Relaxed surfaces of CaSi2 (R-3m)

Miller indices refer to the conventional cell with roughly a = 3.9 Å, c = 30.6 Å. A slab's termination, or an adsorbate's site, needn't be the most stable one. Unless it was free, the lattice is the bulk crystal's, which may come from another functional.

A (10-17) slab (20 Ca and 40 Si atoms), relaxed in r2SCAN:
60
Lattice="7.7342 0 0 -1.9336 12.7891 0 0 0 26.8084" pbc="T T F"
Si -0.007 0.806 7.726
Si 3.874 0.755 7.717
Si 1.158 6.86 7.719
Si 6.581 6.854 7.735
Ca 3.869 4.359 7.894
Ca 0.003 4.144 7.975
Ca 3.873 11.281 8.14
Ca -0.007 11.325 8.2
Si 1.963 1.983 8.252
Si 5.772 1.993 8.264
Si 1.855 8.941 8.694
Si 5.877 8.937 8.695
Si 3.866 8.815 10.087
Si -0.001 9 10.232
Si 1.952 2.892 10.499
Si 5.781 2.895 10.515
Ca 1.864 6.502 10.587
Ca 5.865 6.505 10.616
Ca -0.012 0.625 10.835
Ca 3.88 0.599 10.821
Si 3.865 4.254 10.892
Si 0.001 4.136 10.995
Si 3.87 10.967 11.254
Si -0.004 11.094 11.386
Si 1.972 10.975 12.785
Si 5.761 10.974 12.79
Si 0.004 4.95 13.214
Si 3.864 4.969 13.165
Ca 3.864 8.58 13.215
Ca 0.002 8.621 13.251
Ca 1.932 2.638 13.509
Ca 5.804 2.679 13.545
Si 1.93 6.309 13.546
Si 5.804 6.29 13.595
Si -0.039 0.284 13.975
Si 3.907 0.285 13.97
Si 1.938 0.165 15.374
Si 5.798 0.292 15.506
Si 1.932 7.123 15.765
Si 5.803 7.005 15.868
Ca 1.946 10.634 15.925
Ca 5.788 10.66 15.939
Ca 3.803 4.754 16.144
Ca 0.07 4.756 16.173
Si 3.887 8.364 16.245
Si -0.018 8.367 16.261
Si 1.935 2.259 16.528
Si 5.802 2.444 16.674
Si 0.079 2.318 18.066
Si 3.791 2.322 18.065
Si -0.029 9.276 18.508
Si 3.896 9.266 18.496
Ca 0.008 12.723 18.56
Ca 3.861 12.768 18.62
Ca 1.931 7.115 18.785
Ca 5.799 6.9 18.867
Si 0.776 4.399 19.041
Si 3.087 4.405 19.025
Si 1.94 10.453 19.034
Si 5.794 10.504 19.043

A (10-14) slab (10 Ca and 20 Si atoms), relaxed in r2SCAN:
30
Lattice="3.8671 0 0 0 11.0651 0 0 0 28.6836" pbc="T T F"
Ca 1.934 7.412 7.574
Si 0 9.82 7.647
Si 0 5.112 7.681
Si 1.934 10.742 8.572
Ca 0 2.112 8.658
Si 1.934 4.562 8.95
Si 1.934 6.355 10.593
Ca 0 8.774 10.639
Si 1.934 0.051 10.92
Si 0 1.245 11.614
Ca 1.934 3.561 11.825
Si 0 5.978 12.011
Si 0 7.758 13.631
Ca 1.934 10.171 13.784
Si 0 1.422 13.993
Si 1.934 2.633 14.691
Ca 0 4.949 14.9
Si 1.934 7.361 15.053
Si 1.934 9.142 16.672
Ca 0 0.494 16.859
Si 1.934 2.81 17.07
Si 0 4.003 17.763
Ca 1.934 6.345 18.045
Si 0 8.765 18.091
Si 0 10.558 19.734
Ca 1.934 1.942 20.025
Si 0 4.377 20.111
Si 1.934 5.299 21.037
Si 1.934 10.007 21.002
Ca 0 7.707 21.109

A (21-34) slab (18 Ca and 36 Si atoms), relaxed in r2SCAN:
54
Lattice="10.2314 0 0 -1.4616 10.2638 0 0 0 25.5819" pbc="T T F"
Si 4.39 10 7.424
Ca 2.306 7.735 7.567
Si 8.128 0.072 7.812
Ca 0.176 2.315 8.005
Si 2.239 4.625 8.089
Si 0.285 5.803 8.416
Ca 8.689 8.085 8.621
Si 0.683 10.174 8.636
Si 4.395 0.333 9.14
Ca 6.571 2.46 9.213
Si 8.743 4.571 9.301
Si 6.864 5.942 9.56
Si 2.965 5.875 9.994
Ca 5.108 8.204 9.962
Si 8.736 0.117 10.069
Si 0.786 0.605 10.428
Ca 2.936 2.76 10.413
Si 5.081 4.908 10.671
Si -0.703 6.002 11.113
Ca 1.406 8.263 11.15
Si 5.076 0.15 11.387
Si 7.296 0.978 11.708
Ca 9.558 2.977 11.8
Si 1.543 5.193 11.841
Ca 8.02 8.454 12.415
Si 5.846 6.291 12.477
Si 1.474 0.261 12.651
Si 3.642 1.196 12.93
Si 8.04 5.43 13.104
Ca 5.865 3.267 13.167
Si 2.111 6.528 13.74
Ca 4.327 8.744 13.782
Si 8.051 0.479 13.873
Si 0.04 1.307 14.195
Ca 2.248 3.457 14.432
Si 4.357 5.719 14.469
Si 8.804 6.812 14.91
Si 4.33 0.852 15.154
Ca 0.718 8.961 15.169
Si 6.611 1.34 15.513
Ca 8.778 3.517 15.62
Si 0.689 5.846 15.588
Si 7.021 5.778 16.021
Si 5.143 7.149 16.281
Si 0.721 1.124 16.442
Ca 7.314 9.261 16.369
Si 2.971 1.547 16.946
Ca 5.196 3.636 16.961
Si 3.369 5.918 17.166
Si 1.415 7.096 17.493
Ca 3.478 9.406 17.577
Si 7.219 1.385 17.77
Ca 1.348 3.985 18.015
Si 9.495 1.721 18.157

A (01-15) slab (10 Ca and 20 Si atoms), relaxed in r2SCAN with the first 12 atoms held:
30
Lattice="3.8671 0 0 1.9336 11.5608 0 0 0 29.1628" pbc="T T F"
Ca 1.934 10.46 11.877
Ca 3.867 4.577 12.458
Si 1.934 7.608 12.854
Si 3.867 1.617 13.376
Si 1.934 0.242 13.892
Si 1.934 5.812 14.413
Ca 3.867 8.843 14.81
Ca 1.934 2.96 15.391
Si 3.867 5.991 15.787
Si 1.934 0 16.308
Si 1.934 10.186 16.825
Si 3.867 4.195 17.346
Si 1.933 3.245 7.985
Si 3.867 4.54 8.359
Si 1.934 9.585 8.637
Ca 1.934 0.477 8.924
Ca 1.933 6.456 9.389
Si 3.867 9.123 9.858
Si 1.934 3.268 10.444
Si 3.867 1.863 10.983
Si 3.867 7.525 11.534
Ca 1.934 7.243 17.797
Ca 3.867 1.315 18.342
Si 1.934 4.305 18.684
Si 1.933 9.833 19.252
Si 3.867 8.507 19.915
Si 1.934 2.615 20.307
Ca 3.867 5.344 20.632
Ca 3.867 11.298 21.147
Si 3.867 2.316 21.625

A (1 1 -2 12) slab (14 Ca and 28 Si atoms), relaxed in r2SCAN:
42
Lattice="6.698 0 0 2.2327 12.7403 0 0 0 24.8188" pbc="T T F"
Si 4.517 1.272 7.751
Ca 5.654 4.16 7.812
Si 6.802 1.337 7.937
Ca 7.856 11.04 7.924
Si 3.728 6.354 8.098
Si 2.052 7.933 8.117
Si 1.111 5.915 9.04
Ca 2.36 3.11 9.068
Si 3.424 12.327 9.065
Ca 4.35 9.383 9.419
Si 3.431 0.15 9.481
Si 5.555 6.64 9.711
Si 4.453 4.7 10.649
Si 6.684 11.089 10.605
Ca 5.619 1.787 10.79
Ca 7.785 8.306 10.961
Si 2.258 11.717 11.093
Si 2.202 5.441 11.196
Si 1.112 3.491 12.057
Si 3.343 9.892 12.174
Ca 2.252 0.607 12.257
Ca 4.446 7.095 12.562
Si 5.588 10.551 12.644
Si 5.586 4.212 12.761
Si 4.496 2.262 13.623
Si 6.673 8.726 13.725
Ca 7.844 12.136 13.858
Ca 1.079 5.915 14.029
Si 2.245 3.002 14.17
Si 2.247 9.353 14.214
Si 1.143 1.063 15.107
Si 3.267 7.553 15.337
Ca 4.581 11.06 15.4
Si 5.587 1.787 15.778
Ca 4.338 4.593 15.751
Si 5.507 8.116 15.754
Si 2.97 1.348 16.721
Si 6.879 12.51 16.702
Si 6.594 6.365 16.882
Ca 7.772 9.402 16.895
Ca 1.044 3.542 17.007
Si 2.181 6.43 17.068

A (12-32) slab (18 Ca and 36 Si atoms), relaxed in r2SCAN:
54
Lattice="10.2314 0 0 -4.3849 10.1592 0 0 0 25.9683" pbc="T T F"
Si 2.169 0.291 7.599
Ca 0.16 2.542 7.67
Si 4.445 0.1 7.985
Si 2.231 4.588 8.158
Ca 2.161 7.79 8.295
Ca 6.502 2.277 8.694
Si 4.32 10.001 8.725
Si 0.272 5.578 8.818
Si 6.495 5.386 8.969
Ca -1.636 7.684 9.33
Si 0.728 0.049 9.403
Si -1.66 4.367 9.381
Ca 2.992 2.223 10
Si 0.676 9.737 10.181
Si 2.956 5.32 10.294
Si 7.322 0.067 10.642
Si 5.156 4.346 10.636
Ca 5.113 7.474 10.694
Ca -0.727 2.087 11.296
Si -0.7 5.198 11.493
Si -2.941 9.46 11.502
Si 1.502 4.218 11.899
Si 3.652 0.035 11.993
Ca 1.41 7.308 12.02
Ca 5.852 2.026 12.587
Si 3.654 9.323 12.693
Si 5.844 5.107 12.821
Si 8.042 4.106 13.148
Si 5.847 10.049 13.275
Ca -2.198 7.187 13.382
Ca 2.244 1.905 13.948
Si 0.002 9.178 13.975
Si 2.152 4.995 14.069
Si 4.354 4.015 14.475
Si 2.21 9.912 14.466
Ca 4.382 7.126 14.672
Ca 8.772 1.739 15.274
Si -1.502 4.867 15.332
Si -3.668 9.146 15.326
Si 0.698 3.893 15.674
Si -1.407 9.635 15.788
Ca 0.662 6.99 15.968
Ca 5.29 1.529 16.638
Si 5.314 4.846 16.587
Si 2.926 9.164 16.565
Si 7.39 3.827 17
Si 3.382 3.635 17.151
Si 5.18 9.371 17.243
Ca -2.848 6.936 17.274
Ca 1.493 1.423 17.674
Si 1.423 4.625 17.811
Si -0.791 9.113 17.983
Ca 3.494 6.671 18.298
Si 1.485 8.922 18.369

A (11-20) slab (12 Ca and 24 Si atoms), relaxed in r2SCAN:
36
Lattice="6.698 0 0 2.2327 10.1241 0 0 0 24.6878" pbc="T T F"
Si 4.504 0.113 7.271
Si 4.396 9.982 7.31
Ca 2.18 7.87 7.379
Ca 6.812 2.355 7.457
Si 2.273 4.544 7.469
Si 7.214 5.674 8.379
Ca 3.345 2.326 9.244
Ca 5.497 7.81 9.317
Si 7.738 9.974 9.349
Si 1.135 0.235 9.396
Si 5.474 4.505 9.428
Si 3.293 5.569 9.369
Si 4.421 0.37 11.347
Ca 6.68 2.397 11.341
Si 2.229 4.551 11.319
Si 6.662 5.494 11.335
Ca 2.13 7.652 11.261
Si 4.409 9.685 11.391
Si 1.072 0.37 13.302
Ca 3.331 2.397 13.308
Si 5.578 4.551 13.329
Si 3.313 5.494 13.313
Si 7.758 9.685 13.258
Ca 5.479 7.652 13.387
Si 2.125 4.505 15.22
Si 4.484 0.235 15.252
Si 6.642 5.569 15.28
Ca 2.148 7.81 15.331
Si 4.389 9.974 15.299
Ca 6.694 2.326 15.404
Si 3.865 5.674 16.27
Ca 3.463 2.355 17.192
Si 5.622 4.544 17.18
Ca 5.529 7.87 17.27
Si 7.745 9.982 17.339
Si 1.155 0.113 17.377

A (01-12) slab (10 Ca and 20 Si atoms), relaxed in r2SCAN:
30
Lattice="3.8671 0 0 0 10.3674 0 0 0 30.3231" pbc="T T F"
Ca 0 2.475 7.625
Si 1.934 0.067 7.938
Si 0 5.373 8.183
Si 1.934 4.306 9.108
Si 0 10.172 9.204
Ca 1.934 7.39 9.338
Ca 1.934 1.679 10.803
Si 0 9.042 11.244
Si 1.934 4.687 11.471
Si 0 3.518 12.347
Si 1.934 9.575 12.531
Ca 0 6.537 12.917
Ca 0 0.962 14.069
Si 1.934 8.271 14.524
Si 0 3.958 14.714
Si 1.934 2.803 15.609
Si 0 8.857 15.799
Ca 1.934 5.8 16.254
Ca 1.934 0.224 17.406
Si 0 7.553 17.792
Si 1.934 3.243 17.976
Si 0 2.074 18.852
Si 1.934 8.086 19.079
Ca 0 5.083 19.52
Ca 0 9.739 20.985
Si 1.934 6.957 21.119
Si 0 2.455 21.215
Si 1.934 1.388 22.14
Si 0 6.695 22.386
Ca 1.934 4.287 22.698

A (01-18) slab (10 Ca and 20 Si atoms), relaxed in r2SCAN:
30
Lattice="3.8671 0 0 0 13.5002 0 0 0 26.4461" pbc="T T F"
Si 0 1.758 7.612
Ca 0 12.149 7.996
Si 0 8.865 8.135
Si 1.934 7.527 8.368
Ca 1.934 4.245 8.486
Si 1.934 1.217 8.851
Si 1.934 12.752 10.135
Ca 1.934 9.708 10.39
Si 1.934 6.538 10.574
Si 0 5.085 10.782
Ca 0 2.024 11.05
Si 0 12.536 11.473
Si 0 10.421 12.541
Ca 0 7.394 12.797
Si 0 4.352 13.107
Si 1.934 2.917 13.339
Ca 1.934 13.375 13.649
Si 1.934 10.348 13.905
Si 1.934 8.233 14.973
Ca 1.934 5.245 15.397
Si 1.934 2.184 15.664
Si 0 0.73 15.872
Ca 0 11.061 16.056
Si 0 8.017 16.311
Si 0 6.052 17.595
Ca 0 3.024 17.961
Si 0 13.242 18.078
Si 1.934 11.904 18.311
Ca 1.934 8.62 18.45
Si 1.934 5.511 18.834

A (1 2 -3 14) slab (20 Ca and 40 Si atoms), relaxed in r2SCAN:
60
Lattice="10.2314 0 0 0 11.7214 0 0 0 25.6849" pbc="T T F"
Ca 10.12 2.172 7.603
Si 8.744 11.189 7.793
Si 6.008 4.368 7.89
Si 0.768 10.999 8.153
Ca 9.546 8.029 8.358
Ca 6.548 1.513 8.614
Si 5.038 10.373 8.637
Si 3.977 4.877 8.797
Si 1.971 3.698 8.997
Si 10.137 4.901 8.96
Ca 5.713 7.207 9.337
Si 7.267 10.217 9.288
Ca 2.937 0.87 9.596
Si 1.476 9.405 9.718
Si 8.786 3.226 10.09
Si 6.568 4.214 10.203
Si 3.699 9.701 10.425
Ca 2.133 6.459 10.459
Ca 9.521 0.212 10.787
Si 8.033 8.648 10.843
Si 5.141 2.504 11.181
Si 2.947 3.536 11.268
Ca 8.768 5.803 11.585
Si 0.018 9.129 11.607
Si 4.374 8.034 11.923
Ca 5.834 11.29 11.869
Si 1.478 1.833 12.208
Si 9.512 2.878 12.378
Ca 5.084 5.169 12.677
Si 6.574 8.46 12.7
Si 0.734 7.328 12.985
Ca 2.224 10.619 13.008
Si 8.028 1.189 13.307
Si 5.83 2.233 13.477
Ca 1.475 4.498 13.816
Si 2.934 7.754 13.761
Si 7.29 6.659 14.078
Ca 8.772 9.984 14.1
Si 4.361 0.53 14.416
Si 2.167 1.562 14.504
Si 9.506 7.14 14.842
Ca 8.019 3.854 14.898
Ca 5.175 9.329 15.225
Si 3.61 6.087 15.26
Si 0.74 11.574 15.482
Si 8.754 0.84 15.595
Si 5.832 6.383 15.967
Ca 4.371 3.197 16.089
Ca 1.595 8.581 16.348
Si 0.042 5.571 16.397
Si 5.337 0.368 16.688
Si 7.403 10.887 16.725
Si 3.331 10.911 16.888
Si 2.27 5.414 17.048
Ca 0.761 2.553 17.071
Ca 7.993 7.759 17.327
Si 6.541 4.789 17.532
Si 1.3 11.419 17.795
Si 8.796 4.599 17.892
Ca 7.419 1.895 18.082

A (0 2 -2 13) slab (16 Ca and 32 Si atoms), relaxed in r2SCAN with the first 19 atoms held:
48
Lattice="3.8671 0 0 1.9336 24.9119 0 0 0 26.096" pbc="T T F"
Ca 3.867 17.079 11.03
Ca 1.934 22.99 11.146
Si 3.867 14.032 11.593
Si 3.867 6.595 11.756
Si 1.934 20.043 11.781
Si 1.934 12.605 11.944
Ca 3.867 3.648 12.391
Ca 1.934 9.558 12.507
Si 3.867 0.601 12.954
Si 1.934 6.611 13.142
Si 1.934 18.075 13.117
Si 3.867 24.086 13.305
Ca 1.934 15.128 13.752
Ca 3.867 21.039 13.868
Si 1.934 12.081 14.315
Si 1.934 4.644 14.478
Si 3.867 18.092 14.503
Si 3.867 10.654 14.666
Ca 1.934 1.697 15.113
Si 1.934 22.326 7.735
Si 1.934 2.771 7.754
Si 3.867 4.027 8.261
Ca 1.934 19.233 8.388
Ca 3.867 24.818 8.383
Si 1.934 16.03 8.871
Si 3.867 21.859 8.986
Si 1.934 9.124 9.21
Si 3.867 14.721 9.262
Ca 1.934 5.837 9.5
Ca 3.867 11.574 9.743
Si 1.934 2.561 10.213
Si 3.867 8.464 10.341
Si 3.867 20.053 10.448
Si 3.867 1.112 10.6
Ca 3.867 7.555 15.189
Si 3.867 23.43 15.665
Si 3.867 4.569 15.813
Si 3.867 16.211 15.912
Si 1.934 22.036 16.148
Ca 3.867 13.16 16.504
Ca 1.934 18.882 16.541
Si 3.867 9.926 16.979
Si 3.867 2.718 17.245
Si 1.934 15.71 17.153
Si 1.934 8.621 17.368
Ca 1.934 24.663 17.704
Ca 1.934 5.376 17.863
Si 1.934 2.249 18.508

A (0001) slab (8 Ca and 16 Si atoms), relaxed in r2SCAN with the first 14 atoms held:
24
Lattice="3.8671 0 0 0 6.698 0 0 0 35.2683" pbc="T T F"
Ca 0 0 12.381
Ca 1.934 3.349 12.381
Si 0 2.233 14.53
Si 1.934 5.582 14.53
Si 0 0 15.485
Si 1.934 3.349 15.485
Ca 0 2.233 17.634
Ca 1.934 5.582 17.634
Si 1.934 1.116 19.659
Si 0 4.465 19.659
Si 0 0 20.48
Si 1.934 3.349 20.48
Ca 0 2.233 22.505
Ca 1.934 5.582 22.505
Ca 0 6.66 7.711
Si 0 2.243 9.415
Si 1.934 5.578 9.553
Si 0 4.44 10.305
Si 1.934 1.142 10.366
Si 1.934 1.094 24.606
Si 0 4.488 24.723
Si 0 2.23 25.56
Si 1.934 5.577 25.64
Ca 1.934 1.091 27.549
